Relaxed structures from a DFT study of interstitial H at the double Shockley stacking fault (6,2) on (0001) in SiC (P63mc); 4H polytype

They can include metastable forms, forms that only their symmetry keeps from distorting, and reference structures, such as a clean host or a free molecule. Many lattices were held, and may come from another functional. Learned potentials proposed many of the starting structures, and made any amorphous part.

A periodic cell with the fault and a point defect at one site (144 C, 1 H and 144 Si atoms, charge +1), relaxed in r2SCAN:
289
Lattice="9.2277 -5.3276 0 0 10.6552 0 -1.538 0.8879 30.1994" pbc="T T T"
Si 4.612 -2.662 0.016
Si 7.688 -2.662 0.015
Si -0.002 0.002 0.015
Si 3.074 0.002 0.015
Si 6.15 0.002 0.015
Si 1.536 2.666 0.016
Si 4.612 2.666 0.016
Si 7.688 2.666 0.015
Si -0.002 5.33 0.015
Si 3.074 5.33 0.015
Si 6.15 5.33 0.015
Si 1.537 7.994 0.015
C 4.613 -2.663 1.899
C 7.689 -2.663 1.898
C -0.001 0.001 1.899
C 3.075 0.001 1.899
C 6.151 0.001 1.899
C 1.537 2.664 1.899
C 4.613 2.664 1.899
C 7.689 2.664 1.899
C -0.001 5.328 1.898
C 3.075 5.328 1.899
C 6.151 5.328 1.898
C 1.537 7.992 1.899
Si 7.689 -4.439 2.53
Si 3.075 -1.775 2.53
Si 6.151 -1.775 2.53
Si 1.537 0.888 2.53
Si 4.613 0.888 2.53
Si 7.689 0.888 2.53
Si -0.001 3.552 2.53
Si 3.075 3.552 2.53
Si 6.151 3.552 2.53
Si 1.537 6.216 2.53
Si 4.613 6.216 2.53
Si -0.001 8.88 2.53
C 6.151 -1.777 4.421
C 1.537 0.887 4.422
C 4.613 0.887 4.421
C 7.689 0.887 4.421
C -0.001 3.551 4.422
C 3.075 3.551 4.422
C 6.151 3.551 4.422
C 1.537 6.214 4.421
C 4.613 6.215 4.422
C 7.689 6.215 4.421
C -0.001 8.878 4.421
C 3.075 8.878 4.422
Si 7.689 -2.665 5.044
Si 3.075 -0.001 5.044
Si 6.151 -0.001 5.044
Si 1.537 2.663 5.044
Si 4.613 2.662 5.044
Si 7.689 2.663 5.044
Si -0.001 5.327 5.044
Si 3.075 5.327 5.044
Si 6.151 5.327 5.044
Si 1.537 7.99 5.044
Si 4.613 7.99 5.044
Si -0.001 10.654 5.044
C 7.688 -2.666 6.931
C 3.075 -0.002 6.931
C 6.15 -0.002 6.931
C 1.537 2.662 6.932
C 4.613 2.661 6.931
C 7.688 2.661 6.931
C -0.001 5.325 6.931
C 3.075 5.325 6.931
C 6.151 5.325 6.931
C 1.537 7.989 6.931
C 4.612 7.989 6.931
C -0.001 10.653 6.931
Si 4.613 -0.891 7.559
Si 7.689 -0.891 7.558
Si -0.001 1.773 7.559
Si 3.075 1.773 7.559
Si 6.151 1.773 7.559
Si 1.537 4.437 7.559
Si 4.613 4.437 7.558
Si 7.689 4.437 7.559
Si -0.001 7.101 7.559
Si 3.075 7.101 7.559
Si 6.151 7.101 7.559
Si 1.537 9.765 7.559
C 4.613 -0.892 9.454
C 7.689 -0.892 9.454
C -0.001 1.772 9.454
C 3.075 1.772 9.454
C 6.151 1.772 9.454
C 1.537 4.437 9.454
C 4.612 4.436 9.454
C 7.688 4.436 9.454
C -0.001 7.1 9.454
C 3.075 7.1 9.455
C 6.151 7.1 9.454
C 1.537 9.764 9.454
Si 7.689 -2.668 10.072
Si 3.075 -0.005 10.072
Si 6.152 -0.004 10.073
Si 1.537 2.66 10.072
Si 4.613 2.66 10.072
Si 7.689 2.66 10.074
Si -0.001 5.324 10.073
Si 3.075 5.324 10.073
Si 6.15 5.323 10.073
Si 1.537 7.988 10.073
Si 4.613 7.988 10.074
Si -0.001 10.651 10.072
C 7.688 -2.67 11.965
C 3.076 -0.006 11.965
C 6.152 -0.006 11.965
C 1.537 2.658 11.965
C 4.614 2.658 11.965
C 7.689 2.658 11.966
C -0.001 5.323 11.966
C 3.075 5.323 11.966
C 6.149 5.321 11.965
C 1.537 7.986 11.966
C 4.613 7.986 11.966
C -0.002 10.649 11.965
Si 6.151 -1.782 12.586
Si 1.537 0.881 12.58
Si 4.615 0.881 12.581
Si 7.689 0.883 12.587
Si -0.002 3.547 12.581
Si 3.076 3.547 12.581
Si 6.151 3.546 12.585
Si 1.537 6.211 12.584
Si 4.613 6.21 12.587
Si 7.686 6.208 12.582
Si -0.001 8.873 12.586
Si 3.075 8.873 12.586
C 6.152 -1.783 14.48
C 1.538 0.88 14.477
C 4.619 0.878 14.476
C 7.689 0.882 14.482
C -0.002 3.545 14.478
C 3.077 3.545 14.478
C 6.151 3.544 14.48
C 1.537 6.211 14.481
C 4.613 6.209 14.482
C 7.684 6.205 14.477
C -0.001 8.872 14.481
C 3.076 8.872 14.481
Si 4.615 -0.898 15.1
Si 7.686 -0.893 15.1
Si -0.01 1.764 15.076
Si 3.085 1.763 15.075
Si 6.153 1.77 15.102
Si 1.538 4.437 15.082
Si 4.616 4.434 15.1
Si 7.688 4.43 15.1
Si -0.002 7.097 15.103
Si 3.077 7.097 15.102
Si 6.15 7.098 15.103
Si 1.537 9.757 15.099
C 4.615 -0.898 16.994
C 7.686 -0.894 16.995
C -0.017 1.754 16.983
C 3.094 1.753 16.982
C 6.149 1.769 16.998
C 1.538 4.42 16.992
C 4.617 4.433 16.995
C 7.687 4.429 16.994
C 0.001 7.093 16.998
C 3.075 7.093 16.997
C 6.154 7.097 16.998
C 1.537 9.757 16.994
Si 1.539 2.6 17.448
Si 7.681 -2.662 17.625
Si 3.079 -0.023 17.615
Si 6.148 -0.005 17.623
Si 4.623 2.665 17.624
Si 7.688 2.656 17.622
Si -0.014 5.323 17.62
Si 3.089 5.322 17.62
Si 6.154 5.323 17.623
Si 1.538 7.981 17.623
Si 4.614 7.984 17.622
Si -0.005 10.632 17.614
H 1.513 3.602 18.877
C 4.609 -2.659 19.511
C 7.682 -2.664 19.517
C -0.002 0.011 19.502
C 3.073 0.012 19.502
C 6.15 0.002 19.512
C 4.62 2.663 19.516
C 7.692 2.668 19.511
C -0.004 5.322 19.518
C 3.077 5.324 19.517
C 6.151 5.329 19.512
C 1.536 7.991 19.511
C 1.538 2.723 19.56
Si 6.14 -1.77 20.147
Si 1.534 0.865 20.127
Si 4.617 0.889 20.147
Si 7.683 0.896 20.146
Si 6.161 3.557 20.147
Si 4.617 6.224 20.146
Si 7.683 6.216 20.147
Si 0.001 8.88 20.143
Si 3.072 8.881 20.143
Si -0.074 3.575 20.21
Si 3.145 3.576 20.205
Si 1.537 6.22 20.151
C 7.687 -4.434 22.028
C 3.072 -1.767 22.023
C 6.148 -1.769 22.029
C 1.535 0.914 22.003
C 4.612 0.893 22.027
C 7.687 0.895 22.029
C 6.151 3.558 22.029
C 1.536 6.222 22.03
C 4.613 6.223 22.028
C -0.001 8.888 22.023
C -0.012 3.562 22.058
C 3.084 3.562 22.056
Si 6.149 -3.544 22.668
Si 1.535 -0.878 22.657
Si 4.61 -0.882 22.666
Si 7.675 -0.874 22.682
Si -0.008 1.78 22.672
Si 3.079 1.781 22.671
Si 6.15 1.783 22.668
Si 7.688 4.445 22.667
Si 1.536 4.453 22.678
Si 4.624 4.453 22.681
Si -0.003 7.112 22.667
Si 3.074 7.112 22.666
C 1.536 -0.877 24.544
C 6.15 -3.545 24.554
C 4.611 -0.882 24.552
C 7.684 -0.88 24.561
C -0.001 1.78 24.554
C 3.073 1.78 24.553
C 6.149 1.782 24.554
C 1.536 4.446 24.558
C 4.615 4.447 24.561
C 7.688 4.445 24.552
C -0.003 7.11 24.552
C 3.073 7.11 24.552
Si 7.687 -4.435 25.185
Si 3.073 -1.769 25.181
Si 6.147 -1.771 25.187
Si 1.536 0.893 25.186
Si 4.612 0.892 25.185
Si 7.687 0.896 25.187
Si -0.003 3.557 25.186
Si 3.075 3.557 25.186
Si 6.152 3.557 25.187
Si 1.535 6.223 25.185
Si 4.612 6.224 25.187
Si -0.002 8.886 25.181
C 7.688 -4.436 27.064
C 3.073 -1.771 27.062
C 6.149 -1.772 27.066
C 1.536 0.892 27.064
C 4.612 0.892 27.064
C 7.688 0.893 27.066
C -0.002 3.555 27.065
C 3.074 3.555 27.065
C 6.151 3.556 27.066
C 1.536 6.22 27.065
C 4.612 6.221 27.066
C -0.001 8.884 27.062
Si 4.611 -2.659 27.701
Si 7.687 -2.66 27.701
Si -0.002 0.003 27.7
Si 3.074 0.004 27.7
Si 6.15 0.004 27.7
Si 1.536 2.667 27.701
Si 4.613 2.667 27.701
Si 7.689 2.668 27.701
Si -0.002 5.331 27.7
Si 3.074 5.331 27.7
Si 6.15 5.332 27.7
Si 1.536 7.996 27.7
C 4.611 -2.661 29.588
C 7.688 -2.662 29.588
C -0.002 0.002 29.588
C 3.074 0.002 29.588
C 6.15 0.002 29.588
C 1.536 2.666 29.588
C 4.612 2.666 29.588
C 7.689 2.666 29.588
C -0.001 5.33 29.588
C 3.074 5.33 29.588
C 6.15 5.33 29.588
C 1.536 7.994 29.588

A periodic cell with the fault and a point defect at one site (144 C, 1 H and 144 Si atoms, charge +1), relaxed in r2SCAN:
289
Lattice="9.2277 -5.3276 0 0 10.6552 0 -1.538 0.8879 30.1994" pbc="T T T"
Si 4.616 -2.664 0.011
Si 7.692 -2.664 0.011
Si 0.002 0 0.011
Si 3.078 0 0.011
Si 6.154 0 0.011
Si 1.54 2.664 0.011
Si 4.616 2.664 0.011
Si 7.692 2.664 0.011
Si 0.002 5.328 0.011
Si 3.078 5.328 0.01
Si 6.154 5.328 0.011
Si 1.54 7.991 0.011
C 4.617 -2.665 1.894
C 7.692 -2.665 1.894
C 0.003 -0.001 1.894
C 3.079 -0.001 1.894
C 6.155 -0.001 1.894
C 1.541 2.662 1.894
C 4.617 2.662 1.894
C 7.693 2.662 1.894
C 0.003 5.326 1.894
C 3.079 5.326 1.894
C 6.155 5.326 1.894
C 1.541 7.99 1.894
Si 7.693 -4.441 2.526
Si 3.079 -1.777 2.526
Si 6.155 -1.777 2.526
Si 1.541 0.886 2.526
Si 4.617 0.886 2.526
Si 7.692 0.886 2.526
Si 0.003 3.55 2.526
Si 3.079 3.55 2.526
Si 6.155 3.55 2.526
Si 1.541 6.214 2.526
Si 4.617 6.214 2.526
Si 0.003 8.878 2.526
C 6.155 -1.779 4.417
C 1.541 0.885 4.417
C 4.617 0.885 4.417
C 7.693 0.885 4.417
C 0.003 3.549 4.417
C 3.079 3.549 4.417
C 6.155 3.549 4.417
C 1.541 6.213 4.417
C 4.617 6.213 4.417
C 7.693 6.213 4.417
C 0.003 8.876 4.417
C 3.079 8.876 4.417
Si 7.693 -2.667 5.04
Si 3.079 -0.003 5.04
Si 6.155 -0.003 5.04
Si 1.541 2.661 5.04
Si 4.617 2.661 5.039
Si 7.693 2.661 5.04
Si 0.003 5.325 5.04
Si 3.079 5.325 5.04
Si 6.155 5.325 5.04
Si 1.541 7.988 5.04
Si 4.617 7.988 5.04
Si 0.003 10.652 5.04
C 7.691 -2.668 6.927
C 3.078 -0.004 6.927
C 6.154 -0.004 6.927
C 1.539 2.66 6.927
C 4.615 2.66 6.927
C 7.691 2.66 6.927
C 0.002 5.324 6.927
C 3.077 5.324 6.927
C 6.153 5.324 6.927
C 1.54 7.988 6.927
C 4.615 7.988 6.927
C 0.001 10.651 6.927
Si 4.616 -0.892 7.554
Si 7.692 -0.892 7.554
Si 0.001 1.772 7.554
Si 3.077 1.772 7.554
Si 6.153 1.772 7.554
Si 1.54 4.436 7.554
Si 4.615 4.435 7.554
Si 7.691 4.435 7.554
Si 0.002 7.099 7.555
Si 3.078 7.1 7.555
Si 6.153 7.099 7.554
Si 1.54 9.763 7.554
C 4.615 -0.894 9.45
C 7.691 -0.893 9.45
C 0.001 1.77 9.45
C 3.077 1.77 9.45
C 6.153 1.77 9.45
C 4.615 4.434 9.45
C 6.153 7.098 9.45
C 1.539 4.434 9.45
C 7.69 4.434 9.45
C 0.001 7.098 9.45
C 3.077 7.098 9.45
C 1.539 9.762 9.45
Si 7.691 -2.67 10.068
Si 3.077 -0.006 10.068
Si 6.154 -0.006 10.068
Si 1.539 2.658 10.068
Si 4.615 2.658 10.068
Si 7.691 2.658 10.069
Si 0.001 5.322 10.068
Si 3.077 5.322 10.068
Si 6.152 5.322 10.068
Si 1.539 7.986 10.069
Si 4.615 7.986 10.069
Si 0.001 10.649 10.068
C 7.69 -2.672 11.96
C 3.078 -0.008 11.961
C 6.154 -0.008 11.96
C 1.539 2.657 11.96
C 4.615 2.656 11.96
C 7.691 2.656 11.962
C 0.001 5.321 11.961
C 3.077 5.321 11.961
C 6.151 5.319 11.96
C 1.539 7.985 11.962
C 4.615 7.984 11.962
C 0 10.647 11.96
Si 6.153 -1.784 12.581
Si 1.539 0.879 12.576
Si 4.617 0.879 12.577
Si 7.691 0.881 12.582
Si 0 3.545 12.577
Si 3.078 3.545 12.577
Si 6.153 3.544 12.581
Si 1.539 6.209 12.58
Si 4.615 6.208 12.582
Si 7.688 6.207 12.577
Si 0 8.871 12.582
Si 3.077 8.871 12.582
C 6.154 -1.785 14.476
C 1.539 0.878 14.473
C 4.62 0.876 14.472
C 7.691 0.879 14.477
C 0 3.543 14.474
C 3.079 3.543 14.474
C 6.153 3.542 14.475
C 1.539 6.209 14.476
C 4.615 6.207 14.477
C 7.686 6.203 14.472
C 0.001 8.87 14.477
C 3.078 8.87 14.477
Si 4.616 -0.9 15.096
Si 7.688 -0.896 15.096
Si -0.008 1.761 15.071
Si 3.086 1.761 15.072
Si 6.154 1.768 15.098
Si 1.539 4.435 15.079
Si 4.618 4.432 15.096
Si 7.69 4.428 15.096
Si 0 7.095 15.098
Si 3.078 7.094 15.098
Si 6.152 7.095 15.098
Si 1.539 9.755 15.095
C 4.617 -0.9 16.99
C 7.688 -0.896 16.991
C -0.017 1.752 16.978
C 3.094 1.752 16.979
C 6.151 1.768 16.994
C 1.54 4.418 16.988
C 4.619 4.431 16.991
C 7.69 4.428 16.99
C 0.003 7.091 16.993
C 3.077 7.091 16.993
C 6.155 7.095 16.993
C 1.54 9.755 16.989
Si 1.537 2.597 17.449
Si 7.682 -2.665 17.62
Si 3.081 -0.025 17.61
Si 6.15 -0.007 17.619
Si 4.624 2.663 17.62
Si 7.691 2.654 17.618
Si -0.012 5.32 17.615
Si 3.092 5.32 17.615
Si 6.157 5.321 17.619
Si 1.539 7.979 17.618
Si 4.616 7.982 17.618
Si -0.002 10.63 17.61
H 1.566 3.609 18.879
C 4.612 -2.662 19.506
C 7.684 -2.666 19.512
C 0.003 0.011 19.498
C 3.077 0.01 19.498
C 6.153 0 19.507
C 4.622 2.661 19.512
C 7.695 2.667 19.506
C -0.001 5.321 19.513
C 3.08 5.32 19.514
C 6.154 5.327 19.508
C 1.539 7.989 19.507
C 1.538 2.721 19.551
Si 6.142 -1.773 20.142
Si 1.541 0.862 20.123
Si 4.621 0.886 20.143
Si 7.686 0.894 20.142
Si 6.164 3.555 20.143
Si 1.539 6.218 20.147
Si 4.62 6.222 20.142
Si 7.686 6.215 20.142
Si 0.004 8.879 20.138
Si 3.075 8.878 20.138
Si -0.07 3.573 20.2
Si 3.15 3.573 20.205
C 7.69 -4.436 22.023
C 3.075 -1.769 22.019
C 6.151 -1.771 22.024
C 1.539 0.912 21.999
C 4.615 0.891 22.023
C 7.689 0.894 22.024
C 6.154 3.557 22.024
C 1.538 6.219 22.025
C 4.615 6.221 22.024
C 0.001 8.887 22.019
C -0.009 3.56 22.05
C 3.086 3.56 22.053
Si 6.152 -3.546 22.663
Si 1.538 -0.88 22.652
Si 4.613 -0.884 22.662
Si 7.678 -0.876 22.676
Si -0.006 1.779 22.666
Si 3.083 1.778 22.667
Si 6.153 1.782 22.663
Si 7.691 4.444 22.662
Si 1.538 4.451 22.673
Si 4.627 4.452 22.677
Si 0 7.11 22.661
Si 3.077 7.11 22.662
C 6.153 -3.548 24.549
C 1.538 -0.88 24.539
C 4.614 -0.885 24.547
C 0.001 1.778 24.549
C 3.076 1.778 24.549
C 6.151 1.78 24.549
C 7.69 4.443 24.547
C 0.001 7.108 24.547
C 3.076 7.108 24.548
C 7.687 -0.882 24.556
C 1.538 4.444 24.553
C 4.617 4.445 24.556
Si 7.69 -4.437 25.18
Si 3.076 -1.771 25.176
Si 6.151 -1.773 25.182
Si 1.539 0.891 25.181
Si 4.615 0.89 25.18
Si 7.69 0.894 25.182
Si 0 3.555 25.182
Si 3.078 3.555 25.182
Si 6.154 3.555 25.182
Si 1.539 6.221 25.181
Si 4.615 6.222 25.182
Si 0.001 8.884 25.176
C 7.691 -4.438 27.059
C 3.076 -1.773 27.057
C 6.152 -1.774 27.061
C 1.539 0.89 27.059
C 4.615 0.89 27.059
C 7.691 0.891 27.061
C 0.001 3.553 27.06
C 3.077 3.553 27.06
C 6.154 3.554 27.061
C 1.539 6.218 27.06
C 4.614 6.218 27.061
C 0.002 8.882 27.057
Si 4.614 -2.661 27.696
Si 7.69 -2.662 27.696
Si 0.001 0.002 27.695
Si 3.077 0.002 27.695
Si 6.153 0.002 27.696
Si 1.539 2.665 27.696
Si 4.616 2.665 27.696
Si 7.692 2.666 27.696
Si 0.001 5.329 27.695
Si 3.077 5.329 27.695
Si 6.153 5.33 27.696
Si 1.539 7.994 27.695
C 4.615 -2.663 29.583
C 7.692 -2.664 29.583
C 0.002 0 29.583
C 3.078 0 29.583
C 6.154 0 29.583
C 1.54 2.664 29.583
C 4.616 2.664 29.583
C 7.692 2.664 29.583
C 0.002 5.328 29.583
C 3.078 5.328 29.583
C 6.154 5.328 29.583
C 1.54 7.992 29.583

A periodic cell with the fault and a point defect at one site (144 C, 1 H and 144 Si atoms, charge +1), relaxed in r2SCAN:
289
Lattice="9.2277 -5.3276 0 0 10.6552 0 -1.538 0.8879 30.1994" pbc="T T T"
Si 7.682 -2.658 0.008
Si 6.159 0.002 0.01
Si 9.218 0.011 0.008
Si 1.467 2.721 0.004
Si 4.694 2.732 -0.001
Si 7.701 2.67 0.008
Si 3.076 5.337 0.01
Si 6.165 5.342 0.008
Si 9.22 5.33 0.011
Si 1.532 7.972 0.008
Si 4.621 7.974 0.008
H 3.142 1.558 0.508
C 4.617 -2.665 1.889
C 7.691 -2.663 1.89
C 3.078 -0.007 1.874
C 6.157 -0.002 1.889
C 1.537 2.667 1.882
C 4.62 2.667 1.879
C 7.693 2.664 1.89
C 0.001 5.329 1.89
C 3.078 5.331 1.89
C 6.155 5.329 1.89
C 1.539 7.99 1.889
C 0 10.654 1.889
Si 7.691 -4.438 2.53
Si 6.155 -1.778 2.53
Si 1.529 0.885 2.527
Si 4.629 0.884 2.527
Si 7.694 0.889 2.53
Si -0.004 3.556 2.532
Si 3.078 3.561 2.527
Si 6.161 3.556 2.532
Si 1.538 6.215 2.53
Si 4.618 6.215 2.53
Si 0.002 8.878 2.53
Si 3.078 8.866 2.534
C 7.693 -4.44 4.415
C 3.079 -1.776 4.414
C 6.154 -1.776 4.415
C 1.542 0.888 4.409
C 4.615 0.888 4.409
C 7.692 0.888 4.415
C 0.003 3.552 4.415
C 3.079 3.552 4.41
C 6.154 3.551 4.415
C 1.54 6.215 4.415
C 4.617 6.215 4.415
C 0.003 8.879 4.415
Si 4.618 -2.665 5.047
Si 7.692 -2.664 5.047
Si 0.002 -0.001 5.046
Si 3.078 0 5.045
Si 6.155 -0.001 5.046
Si 1.541 2.664 5.045
Si 4.616 2.665 5.045
Si 7.693 2.663 5.047
Si 0.002 5.328 5.047
Si 3.078 5.328 5.046
Si 6.154 5.328 5.047
Si 1.539 7.991 5.047
C 4.615 -2.664 6.926
C 7.691 -2.664 6.926
C 0.002 0.001 6.925
C 3.077 0 6.923
C 6.152 0 6.925
C 1.54 2.663 6.924
C 4.615 2.663 6.924
C 7.692 2.664 6.926
C 0.001 5.328 6.926
C 3.078 5.327 6.925
C 6.153 5.327 6.926
C 1.54 7.991 6.926
Si 6.153 -3.552 7.563
Si 1.539 -0.888 7.562
Si 4.615 -0.888 7.562
Si 7.691 -0.888 7.562
Si 0.001 1.776 7.562
Si 3.077 1.776 7.562
Si 6.154 1.776 7.562
Si 1.539 4.439 7.562
Si 4.615 4.439 7.562
Si 7.692 4.44 7.562
Si 0.002 7.103 7.563
Si 3.077 7.103 7.563
C 0.001 1.776 9.45
C 3.077 1.776 9.449
C 6.153 1.776 9.45
C 1.539 4.439 9.45
C 6.153 -3.552 9.451
C 1.539 -0.888 9.45
C 4.615 -0.888 9.45
C 7.69 -0.888 9.45
C 4.615 4.439 9.45
C 7.691 4.44 9.45
C 0.001 7.103 9.45
C 3.077 7.103 9.45
Si 4.615 -2.664 10.079
Si 7.691 -2.664 10.079
Si 0.001 0 10.079
Si 3.077 0 10.079
Si 6.153 0 10.079
Si 1.539 2.664 10.078
Si 4.615 2.663 10.079
Si 7.691 2.664 10.079
Si 0.001 5.327 10.079
Si 3.077 5.327 10.079
Si 6.153 5.327 10.079
Si 1.539 7.991 10.079
C 4.615 -2.664 11.963
C 7.691 -2.664 11.963
C 0.001 0 11.963
C 3.077 0 11.963
C 6.152 0 11.963
C 1.539 2.664 11.963
C 4.614 2.664 11.963
C 7.69 2.664 11.963
C 0.001 5.328 11.963
C 3.076 5.328 11.963
C 6.153 5.327 11.963
C 1.539 7.992 11.963
Si 7.69 -4.44 12.591
Si 3.077 -1.776 12.591
Si 6.153 -1.776 12.591
Si 1.539 0.888 12.591
Si 4.615 0.888 12.591
Si 7.69 0.888 12.591
Si 0.001 3.552 12.591
Si 3.077 3.552 12.591
Si 6.152 3.551 12.591
Si 1.538 6.216 12.591
Si 4.615 6.215 12.591
Si 0.001 8.879 12.591
C 7.69 -4.44 14.478
C 3.076 -1.776 14.478
C 6.152 -1.776 14.478
C 1.539 0.888 14.478
C 4.614 0.888 14.478
C 7.69 0.888 14.478
C 0.001 3.552 14.478
C 3.076 3.552 14.478
C 6.152 3.552 14.478
C 1.538 6.216 14.478
C 4.614 6.216 14.478
C 0 8.879 14.478
Si 6.152 -3.552 15.104
Si 1.538 -0.888 15.104
Si 4.614 -0.888 15.104
Si 7.69 -0.888 15.104
Si 0 1.776 15.104
Si 3.076 1.776 15.103
Si 6.152 1.776 15.104
Si 1.538 4.44 15.104
Si 4.614 4.44 15.103
Si 7.69 4.44 15.104
Si 0 7.104 15.104
Si 3.076 7.103 15.104
C 6.152 -3.552 16.992
C 1.538 -0.888 16.992
C 4.614 -0.889 16.992
C 7.69 -0.888 16.992
C 0 1.775 16.992
C 3.076 1.775 16.992
C 6.152 1.775 16.992
C 1.538 4.439 16.993
C 4.614 4.439 16.992
C 7.69 4.439 16.992
C 0 7.103 16.993
C 3.076 7.103 16.993
Si 4.614 -2.664 17.616
Si 7.69 -2.664 17.616
Si 0 0 17.616
Si 3.076 0 17.616
Si 6.152 -0.001 17.616
Si 1.538 2.663 17.616
Si 4.614 2.663 17.616
Si 7.69 2.663 17.616
Si 0 5.327 17.616
Si 3.076 5.327 17.616
Si 6.152 5.327 17.616
Si 1.538 7.991 17.616
C 4.614 -2.665 19.507
C 7.69 -2.665 19.507
C 0 -0.001 19.507
C 3.076 -0.001 19.507
C 6.151 -0.001 19.507
C 1.538 2.663 19.507
C 4.614 2.663 19.507
C 7.689 2.663 19.507
C 0 5.326 19.507
C 3.076 5.326 19.507
C 6.152 5.327 19.507
C 1.538 7.99 19.507
Si 7.69 -4.441 20.128
Si 6.152 -1.777 20.129
Si 1.538 0.887 20.128
Si 4.613 0.887 20.128
Si 7.689 0.886 20.128
Si 0 3.551 20.128
Si 3.076 3.551 20.128
Si 6.151 3.551 20.128
Si 1.538 6.214 20.128
Si 4.614 6.214 20.128
Si 0 8.878 20.128
Si 3.076 8.878 20.128
C 7.69 -4.44 22.02
C 6.152 -1.777 22.021
C 1.537 0.887 22.021
C 4.613 0.887 22.02
C 7.689 0.886 22.021
C 0 3.55 22.021
C 3.075 3.55 22.021
C 6.151 3.551 22.02
C 1.537 6.214 22.02
C 4.613 6.214 22.02
C 0 8.879 22.02
C 3.075 8.878 22.02
Si 1.538 -0.889 22.644
Si 4.614 -0.889 22.644
Si 7.691 -0.89 22.647
Si 0 1.775 22.645
Si 3.075 1.775 22.645
Si 6.151 1.775 22.644
Si 1.537 4.438 22.646
Si 4.612 4.438 22.646
Si 7.689 4.439 22.644
Si -0.001 7.102 22.643
Si 3.075 7.102 22.644
Si 6.151 7.102 22.644
C 4.615 -0.89 24.542
C 7.693 -0.892 24.549
C 0.001 1.774 24.548
C 3.076 1.774 24.547
C 6.153 1.773 24.542
C 1.538 4.437 24.548
C 4.612 4.436 24.548
C 7.69 4.438 24.542
C 0 7.101 24.541
C 3.076 7.101 24.541
C 6.152 7.101 24.542
C 1.539 9.766 24.545
Si 6.152 -1.779 25.16
Si 1.539 0.885 25.158
Si 4.617 0.885 25.159
Si 7.691 0.886 25.16
Si 0.004 3.548 25.165
Si 3.074 3.548 25.163
Si 6.153 3.549 25.159
Si 1.538 6.216 25.159
Si 4.614 6.214 25.159
Si 7.688 6.213 25.159
Si -0.001 8.876 25.157
Si 3.078 8.876 25.158
C 0 8.874 27.049
C 3.078 8.874 27.05
C 6.154 -1.778 27.052
C 1.54 0.88 27.066
C 4.617 0.885 27.053
C 7.691 0.885 27.051
C 0.01 3.544 27.078
C 3.074 3.546 27.074
C 6.153 3.55 27.051
C 1.539 6.215 27.052
C 4.616 6.213 27.05
C 7.689 6.213 27.052
Si 4.617 -2.666 27.678
Si 7.684 -2.669 27.681
Si 3.087 -0.012 27.67
Si 6.155 -0.003 27.681
Si 1.545 2.645 27.657
Si 4.624 2.659 27.679
Si 7.69 2.66 27.678
Si 0.001 5.335 27.68
Si 3.078 5.336 27.677
Si 6.151 5.325 27.68
Si 1.539 7.991 27.679
Si -0.009 10.644 27.669
C 4.618 -2.661 29.574
C 7.68 -2.663 29.575
C 3.091 -0.013 29.566
C 6.151 0.003 29.577
C 1.534 2.702 29.624
C 4.624 2.665 29.573
C 7.687 2.665 29.574
C 6.154 5.33 29.576
C -0.005 5.351 29.573
C 3.084 5.356 29.57
C 1.539 7.994 29.576
C -0.018 10.64 29.565
Si 1.534 0.737 30.195
